Relaxed structures from a DFT study of these cases:
- MoO2Cl2 adsorbed on a full inhibitor layer of trimethoxy(propyl)silane (bound by Si(nPr)(OMe)3 + H* → SiC5H13O2* + CH4O; 2.5 per nm²) on amorphous HfO2 with 6.7 OH per nm²
- the reaction MoO2Cl2 → MoO2Cl* + Cl* at a full inhibitor layer of trimethoxy(propyl)silane (bound by Si(nPr)(OMe)3 + H* → SiC5H13O2* + CH4O; 2.5 per nm²) on amorphous HfO2 with 6.7 OH per nm²
- the reaction O-H* + MoO2Cl2 → O-MoO2Cl* + HCl at a full inhibitor layer of trimethoxy(propyl)silane (bound by Si(nPr)(OMe)3 + H* → SiC5H13O2* + CH4O; 2.5 per nm²) on amorphous HfO2 with 6.7 OH per nm²
- the reaction O-[C5H13O2Si]* + MoO2Cl2 → O-MoOCl2(O[C5H13O2Si])* at a full inhibitor layer of trimethoxy(propyl)silane (bound by Si(nPr)(OMe)3 + H* → SiC5H13O2* + CH4O; 2.5 per nm²) on amorphous HfO2 with 6.7 OH per nm²
- MoO2Cl2 adsorbed on a full inhibitor layer of trimethoxy(propyl)silane (bound by Si(nPr)(OMe)3 + H* → SiC5H13O2* + CH4O; 2.5 per nm²), less one molecule per cell, on amorphous HfO2 with 6.7 OH per nm²
- the reaction MoO2Cl2 → MoO2Cl* + Cl* at a full inhibitor layer of trimethoxy(propyl)silane (bound by Si(nPr)(OMe)3 + H* → SiC5H13O2* + CH4O; 2.5 per nm²), less one molecule per cell, on amorphous HfO2 with 6.7 OH per nm²
- the reaction O-H* + MoO2Cl2 → O-MoO2Cl* + HCl at a full inhibitor layer of trimethoxy(propyl)silane (bound by Si(nPr)(OMe)3 + H* → SiC5H13O2* + CH4O; 2.5 per nm²), less one molecule per cell, on amorphous HfO2 with 6.7 OH per nm²
- the reaction O-[C5H13O2Si]* + MoO2Cl2 → O-MoO2Cl* + [C5H13O2Si]Cl* at a full inhibitor layer of trimethoxy(propyl)silane (bound by Si(nPr)(OMe)3 + H* → SiC5H13O2* + CH4O; 2.5 per nm²), less one molecule per cell, on amorphous HfO2 with 6.7 OH per nm²

They can include metastable forms and reference structures, such as a clean host or a free molecule. Learned potentials proposed many of the starting structures, and made any amorphous part.

A slab (C15H50Hf28O69Si3), relaxed in r2SCAN+rVV10 with the first 49 atoms held:
165
Lattice="11.0452 0 0 -0.3012 10.8186 0 0 0 30" pbc="T T F"
H 3.936 6.808 6
O 4.147 7.473 6.655
H 0.503 1.544 7.021
H 2.618 3.776 7.005
O 1.034 0.885 7.479
O 1.971 3.436 7.627
H 6.892 8.544 7.691
O 1.544 9.102 7.87
O 9.528 8.735 8.066
Hf 3.057 7.979 8.209
H 4.377 10.627 8.22
O 2.018 6.307 8.3
O 4.565 9.685 8.312
O 6.901 8.257 8.61
Hf -0.088 9.996 8.559
O 10.165 4.413 8.75
Hf 2.333 1.742 8.914
O 4.261 1.958 8.916
Hf 1.026 4.792 8.981
H 6.879 6.044 8.958
O 9.872 0.572 9.287
O 6.962 5.309 9.578
O 7.571 2.533 9.751
Hf 8.725 8.243 9.782
O 1.72 0.124 9.932
Hf 5.617 9.168 10.042
O 1.548 3.061 10.13
Hf 8.717 4.309 10.109
O 3.958 7.954 10.117
Hf 5.618 2.347 10.356
O 9.403 6.454 10.389
O 10.53 9.066 10.431
O 5.564 0.263 10.567
Hf 8.797 1.012 10.78
O 7.66 9.826 10.836
O 0.983 5.385 10.872
O 5.046 4.194 10.951
O 6.887 7.56 10.973
O 9.74 2.813 11.216
Hf 6.206 5.764 11.69
O 1.466 8.172 11.661
Hf 0.733 10.249 11.7
Hf -0.152 6.857 11.828
Hf 0.517 3.438 11.92
O 7.726 4.499 11.956
O 4.279 2.079 12.061
O 6.846 1.814 12.203
Hf 3.387 7.977 12.179
O 5.192 9.052 12.168
O 9.953 0.149 12.264
O 0.964 1.471 12.329
O 4.168 6.106 12.345
O 10.309 5.021 12.603
O 2.824 10.178 12.572
Hf 5.158 0.315 12.657
Hf 3.989 4.014 12.706
Hf 7.39 8.693 12.74
O 9.411 8.085 12.754
O 2.09 3.759 13.231
O 6.787 6.846 13.446
O 6.661 10.443 13.506
Hf 7.448 3.12 13.656
O 5.669 4.133 13.675
O 0.465 9.884 13.718
O 0.405 6.855 13.896
Hf 10.784 1.054 13.989
O 8.843 1.712 14.242
O 3.018 8.093 14.212
O 10.949 3.138 14.297
O 4.356 0.435 14.539
Hf 10.209 5.154 14.591
Hf 10.184 8.57 14.723
Hf 2.279 10.135 14.713
O 8.271 4.675 14.792
O 8.003 8.786 14.805
O 1.574 1.165 15.046
H 5.754 4.91 14.961
Hf 7.91 0.124 15.136
O 3.199 4.993 15.148
O 6.564 1.865 15.158
Hf 1.811 3.333 15.272
Hf 1.986 6.798 15.381
Hf 7.344 6.778 15.402
O 9.646 10.515 15.407
O 9.434 6.846 15.576
O 0.764 5.079 15.843
O 5.869 5.395 15.842
O 0.963 8.528 15.875
O 3.576 2.724 16.124
O 5.926 8.093 16.12
Hf 5.004 1.293 16.289
H 5.075 7.692 16.346
H 6.027 9.573 16.573
O 3.177 10.291 16.641
O 6.244 10.578 16.667
O 3.347 6.757 16.944
H 10.746 1.147 17.018
H 9.896 2.724 16.984
Hf 4.268 4.656 16.969
O 0.888 2.783 17.422
H 8.603 8.498 17.388
C 10.66 2.125 17.492
O 5.586 2.99 17.468
H 6.493 3.3 17.615
H 3.509 7.365 17.682
H 10.014 5.534 17.814
O 7.669 6.703 17.761
H 0.503 6.369 18.143
O 2.701 4.41 18.215
C 8.031 8.025 18.186
Si 3.17 10.16 18.229
H 7.138 8.624 18.377
H 0.32 8.767 18.351
O 4.418 0.705 18.498
H 10.36 1.999 18.534
O 5.356 5.532 18.523
O 7.757 4.277 18.586
C 10.733 5.795 18.589
O 3.99 8.816 18.7
H 1.305 0.282 18.757
Si 1.405 3.687 18.761
Si 6.897 5.672 18.852
H 8.1 2.336 19.142
H 8.661 7.975 19.071
C 1.596 10.287 19.189
O 0.175 4.638 19.254
H 10.233 6.415 19.337
C 0.741 9.024 19.327
C 8.037 3.326 19.602
H 1.365 8.171 19.614
H 6.094 0.539 19.695
C 5.114 1.022 19.7
H 5.236 2.103 19.738
H 2.529 1.901 19.89
H 4.301 7.296 20.024
C 4.187 8.381 20.041
H 9.966 9.97 20.042
H 8.993 3.555 20.079
H 1.868 10.636 20.194
C 1.838 2.666 20.252
H 7.251 3.29 20.362
H 5.098 8.83 20.447
C 10.689 9.216 20.368
H 4.542 0.685 20.569
H -0.008 1.556 20.57
C 7.17 6.301 20.591
H 7.003 7.384 20.571
H 10.144 8.291 20.567
H 3.344 8.649 20.685
H 2.463 3.348 20.846
H 8.218 6.174 20.89
C 0.765 2.056 21.162
H 5.222 5.64 21.254
H 0.065 9.557 21.318
H 10.726 3.897 21.524
C 6.239 5.698 21.653
H 1.214 1.265 21.774
H 6.533 4.666 21.867
C 0.117 3.075 22.091
H 10.383 2.614 22.7
H 0.86 3.503 22.768
H 5.905 7.524 22.769
C 6.242 6.5 22.949
H 7.245 6.558 23.375
H 5.581 6.06 23.699

A slab (C15H50Hf28O69Si3), relaxed in r2SCAN+rVV10 with the first 49 atoms held:
165
Lattice="11.0452 0 0 -0.3012 10.8186 0 0 0 30" pbc="T T F"
H 3.936 6.808 6
O 4.147 7.473 6.655
H 0.503 1.544 7.021
H 2.618 3.776 7.005
O 1.034 0.885 7.479
O 1.971 3.436 7.627
H 6.892 8.544 7.691
O 1.544 9.102 7.87
O 9.528 8.735 8.066
Hf 3.057 7.979 8.209
H 4.377 10.627 8.22
O 2.018 6.307 8.3
O 4.565 9.685 8.312
O 6.901 8.257 8.61
Hf -0.088 9.996 8.559
O 10.165 4.413 8.75
Hf 2.333 1.742 8.914
O 4.261 1.958 8.916
Hf 1.026 4.792 8.981
H 6.879 6.044 8.958
O 9.872 0.572 9.287
O 6.962 5.309 9.578
O 7.571 2.533 9.751
Hf 8.725 8.243 9.782
O 1.72 0.124 9.932
Hf 5.617 9.168 10.042
O 1.548 3.061 10.13
Hf 8.717 4.309 10.109
O 3.958 7.954 10.117
Hf 5.618 2.347 10.356
O 9.403 6.454 10.389
O 10.53 9.066 10.431
O 5.564 0.263 10.567
Hf 8.797 1.012 10.78
O 7.66 9.826 10.836
O 0.983 5.385 10.872
O 5.046 4.194 10.951
O 6.887 7.56 10.973
O 9.74 2.813 11.216
Hf 6.206 5.764 11.69
O 1.466 8.172 11.661
Hf 0.733 10.249 11.7
Hf -0.152 6.857 11.828
Hf 0.517 3.438 11.92
O 7.726 4.499 11.956
O 4.279 2.079 12.061
O 6.846 1.814 12.203
Hf 3.387 7.977 12.179
O 5.192 9.052 12.168
O 9.953 0.148 12.263
O 0.963 1.471 12.326
O 4.169 6.107 12.345
O 10.31 5.023 12.605
O 2.824 10.18 12.57
Hf 5.156 0.314 12.659
Hf 3.99 4.014 12.703
Hf 7.39 8.691 12.743
O 9.411 8.084 12.756
O 2.091 3.761 13.226
O 6.786 6.847 13.451
O 6.662 10.442 13.507
Hf 7.448 3.118 13.658
O 5.669 4.133 13.67
O 0.465 9.884 13.717
O 0.406 6.854 13.898
Hf 10.783 1.054 13.985
O 8.844 1.713 14.242
O 3.018 8.095 14.211
O 10.951 3.139 14.291
O 4.362 0.424 14.544
Hf 10.21 5.153 14.595
Hf 10.186 8.572 14.723
Hf 2.278 10.137 14.716
O 8.272 4.676 14.792
O 8.003 8.784 14.808
H 5.752 4.911 14.95
O 1.575 1.168 15.035
Hf 7.91 0.124 15.137
O 3.194 4.999 15.142
O 6.565 1.865 15.162
Hf 1.813 3.332 15.262
Hf 1.986 6.8 15.378
Hf 7.349 6.773 15.409
O 9.648 10.515 15.404
O 9.438 6.846 15.578
O 5.867 5.395 15.832
O 0.761 5.077 15.854
O 0.966 8.534 15.874
O 3.581 2.727 16.111
O 5.949 8.08 16.166
Hf 5.005 1.293 16.297
H 5.096 7.676 16.377
H 6.043 9.573 16.594
O 3.152 10.331 16.653
O 6.253 10.578 16.671
H 10.689 1.192 16.932
O 3.358 6.769 16.929
H 9.892 2.802 17.014
Hf 4.271 4.659 16.961
O 0.9 2.755 17.395
H 8.66 8.439 17.43
C 10.647 2.145 17.46
O 5.558 2.988 17.487
H 6.452 3.274 17.738
H 3.508 7.392 17.658
H 10.372 6.283 17.806
O 7.701 6.651 17.784
O 2.691 4.434 18.206
C 8.081 7.963 18.222
Si 3.118 10.209 18.243
H 0.984 6.553 18.396
H 7.198 8.575 18.424
H 0.201 9.051 18.352
O 4.456 0.687 18.506
H 10.375 1.963 18.502
O 5.351 5.545 18.502
H 1.391 0.567 18.664
Si 1.342 3.764 18.68
O 7.687 4.214 18.654
C 0.002 6.141 18.651
O 3.823 8.81 18.738
Si 6.885 5.649 18.872
O 0.097 4.768 18.993
H 8.712 7.889 19.104
C 1.553 10.527 19.163
H 8.186 2.345 19.31
C 0.536 9.4 19.334
H 10.661 6.679 19.521
H 6.121 0.486 19.713
C 5.147 0.985 19.714
C 8.186 3.373 19.682
H 9.805 10.607 19.656
H 5.285 2.064 19.766
H 1.015 8.542 19.813
H 9.209 3.659 19.937
H 3.617 7.234 20.031
H 2.48 2.2 20.131
C 3.855 8.298 20.066
H 2.135 0.078 20.158
C 10.401 9.857 20.185
C 1.602 2.838 20.27
H 0.771 2.175 20.538
H 4.861 8.417 20.476
H 9.739 9.031 20.452
H 4.567 0.645 20.577
H 7.562 3.405 20.58
C 7.107 6.262 20.623
H 6.996 7.353 20.633
H 3.141 8.811 20.718
H 8.127 6.068 20.982
H 2.661 4.522 21.11
H 10.749 10.311 21.117
H 5.077 5.797 21.167
C 1.876 3.821 21.416
H 0.982 4.424 21.598
C 6.075 5.666 21.591
H 6.213 4.582 21.672
H 3.23 2.562 22.547
C 2.302 3.119 22.7
H 5.963 7.362 22.936
H 1.54 2.407 23.026
C 6.137 6.283 22.982
H 7.117 6.13 23.44
H 2.469 3.827 23.514
H 5.385 5.851 23.646

A slab (C15Cl2H50Hf28MoO71Si3), relaxed in r2SCAN+rVV10 with the first 49 atoms held:
170
Lattice="11.0452 0 0 -0.3012 10.8186 0 0 0 32.5" pbc="T T F"
H 3.936 6.808 6
O 4.147 7.473 6.655
H 0.503 1.544 7.021
H 2.618 3.776 7.005
O 1.034 0.885 7.479
O 1.971 3.436 7.627
H 6.892 8.544 7.691
O 1.544 9.102 7.869
O 9.528 8.735 8.066
Hf 3.057 7.979 8.209
H 4.377 10.627 8.22
O 2.018 6.307 8.3
O 4.565 9.685 8.312
O 6.901 8.257 8.61
Hf -0.088 9.996 8.559
O 10.165 4.413 8.75
Hf 2.333 1.742 8.914
O 4.261 1.958 8.916
Hf 1.026 4.792 8.981
H 6.879 6.044 8.958
O 9.872 0.572 9.287
O 6.962 5.309 9.578
O 7.571 2.533 9.751
Hf 8.725 8.243 9.782
O 1.72 0.124 9.932
Hf 5.617 9.168 10.042
O 1.548 3.061 10.13
Hf 8.717 4.309 10.109
O 3.958 7.954 10.117
Hf 5.618 2.347 10.356
O 9.403 6.454 10.389
O 10.53 9.066 10.431
O 5.564 0.263 10.567
Hf 8.797 1.012 10.78
O 7.66 9.826 10.836
O 0.983 5.385 10.872
O 5.046 4.194 10.951
O 6.887 7.56 10.973
O 9.74 2.813 11.216
Hf 6.206 5.764 11.69
O 1.466 8.172 11.661
Hf 0.733 10.249 11.7
Hf -0.152 6.857 11.828
Hf 0.517 3.438 11.92
O 7.726 4.499 11.956
O 4.279 2.079 12.061
O 6.846 1.814 12.203
Hf 3.387 7.977 12.179
O 5.192 9.052 12.168
O 9.954 0.156 12.269
O 0.974 1.471 12.34
O 4.177 6.109 12.342
Hf 5.15 0.308 12.648
O 10.303 5.029 12.597
O 2.812 10.176 12.553
Hf 7.392 8.705 12.732
Hf 4.012 4.01 12.76
O 9.409 8.09 12.76
O 2.091 3.797 13.197
O 6.771 6.859 13.46
O 6.685 10.458 13.477
Hf 7.459 3.122 13.632
O 5.725 4.194 13.681
O 0.463 9.897 13.727
O 0.39 6.878 13.894
Hf 10.801 1.064 14.002
O 8.865 1.738 14.235
O 3.027 8.105 14.218
O -0.071 3.151 14.267
O 4.401 0.29 14.537
Hf 10.209 5.162 14.578
Hf 10.176 8.578 14.727
Hf 2.274 10.105 14.723
O 8.254 4.707 14.765
O 7.986 8.776 14.798
H 5.829 4.837 15.021
O 3.222 5.087 15.022
Hf 7.931 0.13 15.114
O 1.584 1.203 15.09
O 6.589 1.851 15.177
Hf 1.848 3.325 15.228
Hf 7.36 6.728 15.366
Hf 1.973 6.794 15.357
O 9.65 10.52 15.403
O 3.845 2.777 15.562
O 9.422 6.841 15.587
O 0.774 5.1 15.769
O 5.905 5.313 15.931
O 0.979 8.543 15.865
Hf 5.02 1.231 16.25
H 9.451 2.953 16.3
O 6.024 7.959 16.32
H 5.173 7.567 16.56
H 6.081 9.514 16.587
O 6.257 10.521 16.594
O 3.107 10.377 16.653
Hf 4.205 4.562 16.8
O 3.321 6.622 16.984
H 8.31 8.649 17.057
C 9.627 3.206 17.347
O 2.317 3.795 17.398
H 9.383 4.258 17.517
O 5.313 2.895 17.563
O -0.062 2.919 17.666
H 3.348 7.197 17.767
H -0.04 10.05 17.837
H 8.958 2.59 17.955
C 8.465 8.315 18.076
O 7.976 6.973 18.219
H 0.926 7.279 18.32
H 9.529 8.353 18.309
Si 3.014 10.298 18.253
H 1.643 1.168 18.414
Si 1.038 3.888 18.415
H 5.385 2.845 18.529
O 4.655 0.449 18.55
O 0.289 5.341 18.592
H 7.909 9.005 18.716
O 4.625 5.137 18.824
O 3.296 8.805 18.878
C 0.201 10.237 18.888
C 1.794 0.235 18.965
C 1.027 6.463 19.042
H 6.581 0.732 19.207
H 10.303 1.157 19.153
H 2.089 6.233 19.17
H 5.724 9.861 19.24
C 5.735 0.079 19.421
H 0.344 9.258 19.358
H 9.145 10.463 19.459
C 10.403 0.156 19.575
O 7.439 4.896 19.773
Si 7.645 6.533 19.772
H 2.359 2.558 19.947
H 1.981 0.528 20.004
H 8.03 2.951 19.999
H 9.358 4.142 19.973
H 0.652 6.8 20.012
C 1.658 3.378 20.083
O 6.105 6.944 20.194
C 8.347 3.939 20.328
C 3.254 8.709 20.317
H 2.295 4.214 20.39
H 5.436 0.215 20.46
Mo 5.079 5.364 20.536
H 9.89 6.86 20.454
H 10.597 0.262 20.646
H 2.524 7.958 20.607
H 8.984 8.324 20.635
Cl 5.078 2.995 20.747
H 4.238 8.417 20.68
H 2.973 9.661 20.776
H 10.807 2.625 20.87
C 8.951 7.251 20.863
C 0.678 3.096 21.235
O 3.63 5.869 21.21
H 8.311 3.982 21.418
H -0.119 5.108 21.374
H 1.13 2.37 21.918
C 0.334 4.354 22.021
C 8.94 7.086 22.383
H 1.235 4.794 22.454
H 8.941 6.028 22.65
H 0.033 7.355 22.644
Cl 6.188 5.219 22.659
H 10.677 4.146 22.832
H 8.012 7.491 22.791
H 10.144 8.847 22.784
C 10.141 7.778 23.016
H 10.136 7.671 24.102

A slab (C10Cl2H38Hf28MoO69Si2), relaxed in r2SCAN+rVV10 with the first 49 atoms held:
150
Lattice="11.0452 0 0 -0.3012 10.8186 0 0 0 30" pbc="T T F"
H 3.936 6.808 6
O 4.147 7.473 6.655
H 0.503 1.544 7.021
H 2.618 3.776 7.005
O 1.034 0.885 7.479
O 1.971 3.436 7.627
H 6.892 8.544 7.691
O 1.544 9.102 7.87
O 9.528 8.735 8.066
Hf 3.057 7.979 8.209
H 4.377 10.627 8.22
O 2.018 6.307 8.3
O 4.565 9.685 8.312
O 6.901 8.257 8.61
Hf -0.088 9.996 8.559
O 10.165 4.413 8.75
Hf 2.333 1.742 8.914
O 4.261 1.958 8.916
Hf 1.026 4.792 8.981
H 6.879 6.044 8.958
O 9.872 0.572 9.287
O 6.962 5.309 9.578
O 7.571 2.533 9.751
Hf 8.725 8.243 9.782
O 1.72 0.124 9.932
Hf 5.617 9.168 10.042
O 1.548 3.061 10.13
Hf 8.717 4.309 10.109
O 3.958 7.954 10.117
Hf 5.618 2.347 10.356
O 9.403 6.454 10.389
O 10.53 9.066 10.431
O 5.564 0.263 10.567
Hf 8.797 1.012 10.78
O 7.66 9.826 10.836
O 0.983 5.385 10.872
O 5.046 4.194 10.951
O 6.887 7.56 10.973
O 9.74 2.813 11.216
Hf 6.206 5.764 11.69
O 1.466 8.172 11.661
Hf 0.733 10.249 11.7
Hf -0.152 6.857 11.828
Hf 0.517 3.438 11.92
O 7.726 4.499 11.956
O 4.279 2.079 12.061
O 6.846 1.814 12.203
Hf 3.387 7.977 12.179
O 5.192 9.052 12.168
O 9.958 0.151 12.26
O 0.971 1.469 12.325
O 4.168 6.107 12.337
O 10.3 5.025 12.592
O 2.829 10.17 12.576
Hf 5.167 0.317 12.663
Hf 3.987 4.016 12.688
O 9.41 8.09 12.768
Hf 7.382 8.678 12.757
O 2.091 3.77 13.203
O 6.777 6.853 13.483
O 6.663 10.436 13.518
Hf 7.442 3.111 13.664
O 5.669 4.145 13.652
O 0.467 9.887 13.716
O 0.407 6.848 13.889
Hf 10.782 1.053 13.984
O 8.842 1.715 14.243
O 3.04 8.08 14.229
O 10.95 3.139 14.256
O 4.359 0.44 14.539
Hf 10.206 5.142 14.574
Hf 10.176 8.587 14.724
Hf 2.286 10.128 14.709
O 8.269 4.674 14.801
H 5.699 4.982 14.838
O 7.976 8.771 14.829
O 1.582 1.178 15.034
O 6.549 1.845 15.137
O 3.193 5.001 15.104
Hf 7.914 0.128 15.15
Hf 1.809 3.318 15.223
Hf 1.95 6.795 15.369
O 9.644 10.521 15.381
Hf 7.403 6.751 15.466
O 9.464 6.847 15.567
O 5.793 5.459 15.737
O 0.765 5.063 15.81
O 0.977 8.544 15.849
O 3.609 2.765 16.089
Hf 5 1.285 16.305
O 3.195 10.31 16.624
O 6.309 7.982 16.673
O 6.28 10.625 16.715
H 6.191 9.629 16.848
Hf 4.311 4.681 16.857
O 3.074 6.514 17.107
H 5.636 7.557 17.221
O 1.201 2.958 17.396
O 5.607 3.033 17.429
H 9.44 4.511 17.372
H 10.087 9.821 17.594
O 7.854 5.819 17.653
H 9.893 6.197 17.744
H 3.324 7.186 17.758
H 6.386 3.169 17.983
C 9.197 5.396 17.967
H 1.197 0.351 18.223
Si 3.058 10.212 18.219
O 5.293 5.736 18.387
H 0.949 8.397 18.374
O 4.384 0.703 18.491
H 9.585 8.454 18.601
C 10.132 9.399 18.6
O 3.18 3.981 18.656
O 3.734 8.811 18.755
Si 6.78 5.668 18.946
C 1.376 10.471 18.922
Mo 1.255 3.541 19.031
H 9.275 5.116 19.016
H 7.603 8.615 19.003
C 0.53 9.18 19.014
O 0.696 5.118 19.084
H 9.623 10.094 19.272
H 3.679 4.247 19.438
O 7.095 4.147 19.524
H 5.998 8.603 19.64
C 5.031 1.029 19.722
H 5.179 2.107 19.749
H 5.995 0.517 19.768
Cl 10.432 2.388 19.777
H 1.708 0.174 19.884
C 7.034 8.39 19.906
H 0.56 8.796 20.038
H 4.122 7.326 20.096
C 3.567 8.264 20.068
C 7.194 6.908 20.265
H 2.515 8.063 20.274
H 4.407 0.733 20.567
H 8.233 6.729 20.577
H 3.966 8.938 20.83
H 7.438 10.353 20.771
H 7.522 2.701 20.897
C 7.362 3.779 20.866
C 7.484 9.296 21.045
Cl 2.254 2.948 21.112
H 8.267 4.266 21.241
H 6.59 6.676 21.153
H 8.518 9.08 21.328
H 6.524 4.031 21.523
H 6.864 9.15 21.935

A slab (C10Cl2H38Hf28MoO69Si2), relaxed in r2SCAN+rVV10 with the first 49 atoms held:
150
Lattice="11.0452 0 0 -0.3012 10.8186 0 0 0 30" pbc="T T F"
H 3.936 6.808 6
O 4.147 7.473 6.655
H 0.503 1.544 7.021
H 2.618 3.776 7.005
O 1.034 0.885 7.479
O 1.971 3.436 7.627
H 6.892 8.544 7.691
O 1.544 9.102 7.87
O 9.528 8.735 8.066
Hf 3.057 7.979 8.209
H 4.377 10.627 8.22
O 2.018 6.307 8.3
O 4.565 9.685 8.312
O 6.901 8.257 8.61
Hf -0.088 9.996 8.559
O 10.165 4.413 8.75
Hf 2.333 1.742 8.914
O 4.261 1.958 8.916
Hf 1.026 4.792 8.981
H 6.879 6.044 8.958
O 9.872 0.572 9.287
O 6.962 5.309 9.578
O 7.571 2.533 9.751
Hf 8.725 8.243 9.782
O 1.72 0.124 9.932
Hf 5.617 9.168 10.042
O 1.548 3.061 10.13
Hf 8.717 4.309 10.109
O 3.958 7.954 10.117
Hf 5.618 2.347 10.356
O 9.403 6.454 10.389
O 10.53 9.066 10.431
O 5.564 0.263 10.567
Hf 8.797 1.012 10.78
O 7.66 9.826 10.836
O 0.983 5.385 10.872
O 5.046 4.194 10.951
O 6.887 7.56 10.973
O 9.74 2.813 11.216
Hf 6.206 5.764 11.69
O 1.466 8.172 11.661
Hf 0.733 10.249 11.7
Hf -0.152 6.857 11.828
Hf 0.517 3.438 11.92
O 7.726 4.499 11.956
O 4.279 2.079 12.061
O 6.846 1.814 12.203
Hf 3.387 7.977 12.179
O 5.192 9.052 12.168
O 9.958 0.151 12.262
O 0.969 1.471 12.326
O 4.166 6.107 12.337
O 10.3 5.023 12.59
O 2.829 10.173 12.578
Hf 5.163 0.315 12.665
Hf 3.984 4.015 12.686
O 9.41 8.091 12.763
Hf 7.381 8.681 12.754
O 2.089 3.77 13.209
O 6.776 6.851 13.475
O 6.662 10.438 13.515
O 5.667 4.139 13.648
Hf 7.443 3.109 13.662
O 0.468 9.892 13.717
O 0.408 6.849 13.884
Hf 10.784 1.054 13.989
O 8.843 1.713 14.242
O 3.043 8.085 14.23
O 10.949 3.141 14.265
O 4.365 0.432 14.55
Hf 10.208 5.143 14.572
Hf 10.175 8.589 14.719
Hf 2.283 10.131 14.717
O 8.268 4.677 14.792
H 5.691 4.97 14.833
O 7.977 8.772 14.821
O 1.581 1.185 15.037
Hf 7.917 0.122 15.148
O 6.555 1.849 15.144
O 3.193 4.999 15.113
Hf 1.809 3.322 15.236
Hf 1.951 6.799 15.369
O 9.647 10.517 15.392
Hf 7.402 6.74 15.45
O 9.464 6.851 15.558
O 5.79 5.45 15.729
O 0.764 5.072 15.808
O 0.978 8.543 15.844
O 3.608 2.767 16.109
Hf 5.007 1.293 16.31
O 6.286 7.968 16.637
O 3.148 10.351 16.645
O 6.276 10.611 16.698
H 6.181 9.615 16.82
Hf 4.312 4.691 16.865
O 3.076 6.522 17.106
H 5.601 7.543 17.169
O 1.193 3.007 17.422
O 5.617 3.047 17.435
H 9.343 4.349 17.365
O 7.858 5.78 17.607
H 9.915 6.029 17.59
H 0.045 9.976 17.634
H 3.305 7.194 17.767
H 6.428 3.197 17.935
C 9.185 5.292 17.899
Si 3.067 10.244 18.241
O 5.303 5.766 18.38
O 4.465 0.683 18.493
H 1.03 7.904 18.647
H 1.643 0.917 18.75
O 3.191 3.996 18.669
H 8.036 8.494 18.728
O 3.708 8.812 18.734
C 0.204 9.918 18.712
Si 6.8 5.718 18.92
H 10.339 7.96 18.885
H 9.29 5.09 18.963
Mo 1.255 3.607 19.055
O 0.71 5.187 19.079
C 0.23 8.46 19.142
C 1.479 10.696 19.068
H 6.393 8.784 19.201
H 10.402 10.426 19.183
H 3.693 4.242 19.455
O 7.124 4.228 19.563
C 7.365 8.472 19.592
C 5.076 1.044 19.735
H 5.315 2.105 19.692
Cl 10.426 2.491 19.839
H 5.988 0.461 19.876
C 7.278 7.041 20.137
H 4.067 7.314 20.071
C 3.736 8.353 20.089
H 0.366 8.36 20.224
H 7.95 10.471 20.224
H 1.617 10.738 20.157
H 2.746 8.411 20.545
H 4.382 0.869 20.56
H 8.257 6.763 20.554
C 7.852 9.465 20.64
H 4.447 8.939 20.679
C 7.175 3.894 20.939
H 7.48 2.85 21.024
H 6.585 7.008 20.989
H 8.832 9.174 21.027
Cl 2.255 3.087 21.158
H 6.196 4.016 21.417
H 7.908 4.507 21.471
H 7.165 9.513 21.491
